Relaxed structures: C2/c ZnSiO3(110) on P42/mnm TiO2(100)

2 cells of ZnSiO3(110) on 5 of TiO2(100), with [001] along [01-1]; the film is strained by +4.3% and −4.2% in the plane and −0.1% along its normal. The learned potential PET-MAD placed the film on the substrate, for up to three pairs of terminations. DFT then relaxed up to 6 Å on each side of the interface, with the rest of the substrate held and the rest of the film rigid, and the same atoms of each slab alone.

The interface (152 O, 24 Si, 40 Ti and 24 Zn atoms), relaxed in r2SCAN+rVV10:
240
Lattice="2.9574 4.5875 0 -11.8296 4.5875 0 0 0 51.2" pbc="T T F"
O -2.959 1.715 6.765
O -0.002 1.715 6.765
O -8.874 6.302 6.765
O -5.917 6.302 6.765
O -2.959 6.302 6.765
Ti -4.44 2.211 7.74
Ti -1.482 2.211 7.74
Ti -10.354 6.798 7.74
Ti -7.397 6.798 7.74
Ti -4.44 6.798 7.74
O -5.912 3.413 8.522
O -2.955 3.413 8.522
O 0.003 3.413 8.522
O -8.87 8 8.522
O -5.912 8 8.522
O -1.478 1.005 9.109
O -10.35 5.592 9.109
O -7.393 5.592 9.109
O -4.435 5.592 9.109
O -1.478 5.592 9.109
Ti -8.882 4.555 9.982
Ti -5.924 4.555 9.982
Ti -2.967 4.555 9.982
Ti -0.01 4.555 9.982
Ti -8.882 9.142 9.982
O -7.394 3.74 10.877
O -4.437 3.74 10.877
O -1.479 3.74 10.877
O 1.478 3.74 10.877
O -7.394 8.327 10.877
O -2.957 1.45 11.391
O 0.001 1.45 11.391
O -8.872 6.037 11.391
O -5.914 6.037 11.391
O -2.957 6.037 11.391
Ti -4.436 2.294 12.296
Ti -1.479 2.294 12.296
Ti 1.479 2.294 12.296
Ti -7.394 6.881 12.296
Ti -4.436 6.881 12.296
O -5.915 3.192 13.194
O -2.957 3.192 13.194
O 0 3.192 13.194
O -8.872 7.779 13.194
O -5.915 7.779 13.194
O -1.479 0.898 13.691
O -10.351 5.485 13.691
O -7.394 5.485 13.691
O -4.436 5.485 13.691
O -1.479 5.485 13.691
Ti 0 0 14.589
Ti -8.872 4.588 14.589
Ti -5.915 4.588 14.589
Ti -2.957 4.588 14.589
Ti 0 4.587 14.589
O -7.394 3.689 15.487
O -4.436 3.689 15.487
O -1.479 3.689 15.487
O 1.479 3.689 15.487
O -7.394 8.277 15.487
O -2.957 1.396 15.985
O 0 1.396 15.985
O -8.872 5.983 15.985
O -5.915 5.983 15.985
O -2.957 5.983 15.985
Ti -4.436 2.294 16.883
Ti -1.479 2.294 16.883
Ti 1.479 2.294 16.883
Ti -7.394 6.881 16.883
Ti -4.436 6.881 16.883
O -5.915 3.192 17.781
O -2.957 3.192 17.781
O 0 3.192 17.781
O -8.872 7.779 17.781
O -5.915 7.779 17.781
O -1.479 0.898 18.279
O -10.351 5.485 18.279
O -7.394 5.485 18.279
O -4.436 5.485 18.279
O -1.479 5.485 18.279
Ti 0 0 19.177
Ti -8.872 4.588 19.177
Ti -5.915 4.588 19.177
Ti -2.957 4.588 19.177
Ti 0 4.587 19.177
O -7.389 3.672 20.038
O -7.39 8.294 20.042
O -4.429 3.719 20.089
O -1.473 3.701 20.075
O 1.462 3.708 20.066
O -2.976 1.423 20.645
O -0.016 1.402 20.606
O -8.877 5.999 20.566
O -5.905 5.969 20.577
O -2.928 5.994 20.61
Ti -4.417 6.816 21.347
Ti -1.511 2.278 21.48
Ti -10.33 6.866 21.469
Ti -7.445 6.901 21.507
Ti -4.397 2.353 21.624
O -5.868 7.86 22.221
O -5.993 3.297 22.328
O -8.879 7.844 22.309
O -0.01 3.248 22.355
O -2.913 3.29 22.425
O -7.373 5.617 22.844
O -10.313 5.61 22.906
O -1.536 5.622 22.946
O -1.472 1.049 23.002
O -4.454 5.688 23.055
Ti -8.899 4.506 23.523
Ti -5.926 4.5 23.745
Ti 0.068 4.48 23.674
Ti 2.947 4.58 23.919
Ti -3.065 4.729 23.907
O -4.523 3.626 24.434
O -7.25 8.186 24.452
O 1.462 3.784 24.636
O -7.5 4.163 24.834
O -1.277 4.203 24.978
O 0.435 0.951 25.416
O -3.365 5.383 25.713
O -5.949 6.125 26.02
Zn -7.013 7.822 26.314
O -1.848 1.643 26.418
Zn -2.621 3.445 26.438
Zn -7.666 5.085 26.582
Zn -0.57 5.284 26.617
Si -0.333 1.242 26.798
Si -4.522 5.875 26.75
O -8.579 6.81 26.832
O -4.225 2.476 26.885
O 0.602 2.401 27.512
O -3.852 7.216 27.454
O -9.118 4.282 27.688
O 2.456 4.494 27.732
Si -9.667 7.463 27.846
Si -5.27 3.082 27.923
O -1.726 4.393 27.881
O -4.922 4.703 27.853
Si -8.86 3.885 29.248
O -6.064 6.844 29.311
O -1.62 2.238 29.358
O -5.111 2.579 29.444
Si -1.424 3.868 29.37
O -9.451 7.074 29.401
O -7.344 4.453 29.576
O 0.112 4.355 29.706
Zn 0.965 1.551 30.324
Si -6.501 5.639 30.337
Zn -3.493 6.12 30.347
Si -2.036 1.022 30.382
O -9.87 4.407 30.402
O -2.445 4.409 30.507
O -5.077 5.144 30.918
O -0.603 0.56 30.956
Zn -4.164 3.369 31.108
Zn -8.6 7.956 31.108
O -3.039 1.605 31.525
O -7.475 6.192 31.525
O -5.676 2.243 32.064
O -10.112 6.83 32.064
Zn -8.984 5.065 32.48
Zn -1.591 5.065 32.48
O -8.091 3.267 32.682
O -0.697 3.267 32.682
O -3.288 4.017 33.122
O -7.724 8.605 33.122
Si -6.65 2.803 33.245
Si 0.743 2.803 33.245
Zn -2.299 2.296 33.269
Zn -6.735 6.884 33.269
O -5.815 4.037 33.939
O 1.578 4.037 33.939
O -8.148 5.908 34.203
O -0.754 5.908 34.203
O 0.373 1.582 34.282
Si -11.67 4.54 34.298
Si -4.276 4.54 34.298
O -4.063 6.17 34.282
O -8.081 3.766 35.727
O -0.688 3.766 35.727
Si -7.874 5.396 35.708
Si -0.48 5.396 35.708
O -4.003 4.026 35.803
O -8.439 8.614 35.803
O -1.899 1.312 36.067
O -6.335 5.9 36.067
Zn -5.416 3.051 36.737
Zn -9.852 7.638 36.737
Si -1.063 2.545 36.762
Si -5.499 7.132 36.762
O -8.863 5.916 36.886
O -1.47 5.916 36.886
O 0.376 2.079 37.325
O -4.06 6.666 37.325
Zn -10.558 4.868 37.525
Zn -3.164 4.868 37.525
O -2.038 3.104 37.942
O -6.475 7.692 37.942
O -4.676 3.742 38.481
O -9.112 8.329 38.481
Zn -3.548 1.977 38.897
Zn -7.984 6.565 38.897
O -7.09 4.766 39.1
O 0.303 4.766 39.1
Si -5.636 4.352 39.641
Si 1.757 4.352 39.641
O -9.659 5.551 39.62
O -2.265 5.551 39.62
Zn -8.682 3.8 39.699
Zn -1.288 3.8 39.699
O -0.38 1.046 40.261
O -4.816 5.633 40.261
O -2.641 2.762 40.575
O -7.077 7.35 40.575
O -5.965 3.166 40.74
O 1.429 3.166 40.74
Si -10.695 6.125 40.729
Si -3.301 6.125 40.729
Si -2.422 2.488 42.157
Si -6.858 7.076 42.157
O -10.644 5.622 42.259
O -3.25 5.622 42.259
O -0.988 3.216 42.498
O -6.691 5.436 42.468
O 0.702 5.436 42.468
O -5.424 7.804 42.498
Zn -4.792 4.537 42.822
Zn 2.601 4.537 42.822
O -3.692 2.96 43.009
O -8.128 7.547 43.009
Si -7.521 4.27 43.45
Si -0.128 4.27 43.45
Zn -9.58 6.413 43.789
Zn -2.187 6.413 43.789
O -6.161 3.525 43.959
O 1.232 3.525 43.959
O -8.504 5.012 44.437
O -1.11 5.012 44.437

The strained slab of C2/c ZnSiO3(110) alone (72 O, 24 Si and 24 Zn atoms), relaxed in r2SCAN+rVV10:
120
Lattice="2.9574 4.5875 0 -11.8296 4.5875 0 0 0 32" pbc="T T F"
O -11.027 4.915 6.561
O -3.633 4.915 6.561
O -1.536 1.829 7.038
O -5.972 6.417 7.038
Zn -2.559 3.514 7.211
Zn -6.995 8.102 7.212
Si -0.179 1.077 7.546
Si -4.616 5.664 7.546
O -4.008 2.389 8.004
O -8.444 6.977 8.004
Zn -7.339 5.405 8.192
Zn 0.055 5.405 8.192
O 0.68 2.129 8.5
O -5.448 4.502 8.532
O 1.946 4.502 8.532
O -3.756 6.715 8.501
O -8.881 4.308 8.741
O -1.487 4.308 8.741
Si -5.285 2.861 8.846
Si -9.722 7.449 8.845
O -1.721 2.18 10.273
Si -8.832 3.812 10.275
Si -1.438 3.812 10.275
O -6.158 6.768 10.273
O -5.069 2.591 10.428
O -9.505 7.179 10.428
O -7.315 4.303 10.747
O 0.079 4.303 10.747
Zn 0.973 1.55 11.307
Zn -3.463 6.137 11.307
Si -2.064 0.999 11.375
O -9.877 4.387 11.377
O -2.484 4.387 11.377
Si -6.501 5.586 11.375
O -0.609 0.586 11.926
O -5.045 5.174 11.927
Zn -4.17 3.372 12.103
Zn -8.607 7.959 12.103
O -3.045 1.608 12.52
O -7.481 6.196 12.52
O -5.682 2.246 13.059
O -10.118 6.833 13.059
Zn -8.991 5.069 13.475
Zn -1.597 5.069 13.475
O -8.097 3.27 13.678
O -0.703 3.27 13.678
O -3.294 4.02 14.117
O -7.73 8.608 14.117
Si -6.656 2.806 14.24
Si 0.737 2.806 14.24
Zn -2.305 2.299 14.264
Zn -6.741 6.887 14.264
O -5.821 4.04 14.935
O 1.572 4.04 14.935
O -8.154 5.911 15.198
O -0.761 5.911 15.198
O 0.367 1.585 15.277
Si -11.676 4.543 15.293
Si -4.282 4.543 15.293
O -4.069 6.173 15.277
O -8.088 3.77 16.722
O -0.694 3.77 16.722
Si -7.88 5.399 16.703
Si -0.487 5.399 16.703
O -4.009 4.03 16.799
O -8.445 8.617 16.799
O -1.905 1.315 17.062
O -6.342 5.903 17.062
Zn -5.422 3.054 17.733
Zn -9.858 7.641 17.733
Si -1.069 2.548 17.757
Si -5.505 7.135 17.757
O -8.869 5.919 17.881
O -1.476 5.919 17.881
O 0.37 2.082 18.321
O -4.066 6.669 18.321
Zn -10.564 4.871 18.52
Zn -3.17 4.871 18.52
O -2.045 3.107 18.938
O -6.481 7.695 18.938
O -4.682 3.745 19.477
O -9.118 8.333 19.477
Zn -3.554 1.98 19.892
Zn -7.99 6.568 19.892
O -7.097 4.769 20.095
O 0.297 4.769 20.095
Si -5.642 4.355 20.636
Si 1.751 4.355 20.636
O -9.665 5.555 20.616
O -2.271 5.555 20.616
Zn -8.688 3.804 20.694
Zn -1.295 3.804 20.694
O -0.386 1.049 21.256
O -4.822 5.636 21.256
O -2.647 2.765 21.57
O -7.083 7.353 21.57
O -5.971 3.169 21.735
O 1.422 3.169 21.735
Si -10.701 6.128 21.724
Si -3.307 6.128 21.724
Si -2.428 2.491 23.153
Si -6.864 7.079 23.153
O -10.65 5.626 23.255
O -3.256 5.626 23.255
O -0.994 3.22 23.493
O -6.698 5.439 23.463
O 0.696 5.439 23.463
O -5.43 7.807 23.493
Zn -4.799 4.54 23.817
Zn 2.595 4.54 23.817
O -3.698 2.963 24.004
O -8.134 7.551 24.004
Si -7.527 4.273 24.445
Si -0.134 4.273 24.445
Zn -9.586 6.416 24.784
Zn -2.193 6.416 24.784
O -6.168 3.528 24.954
O 1.226 3.528 24.954
O -8.51 5.015 25.432
O -1.116 5.015 25.432
